Relaxed crystal structures

WRu3 (Pm-3m), no spin, relaxed in r2SCAN:
{"group": "Pm-3m", "cell": {"a": 3.833}, "sites": [["W", "1a", 0, 0, 0], ["Ru", "3c", 0, 0.5, 0.5]]}

TaRh3 (Pm-3m), relaxed in PBEsol:
{"group": "Pm-3m", "cell": {"a": 3.846}, "sites": [["Ta", "1a", 0, 0, 0], ["Rh", "3c", 0, 0.5, 0.5]]}
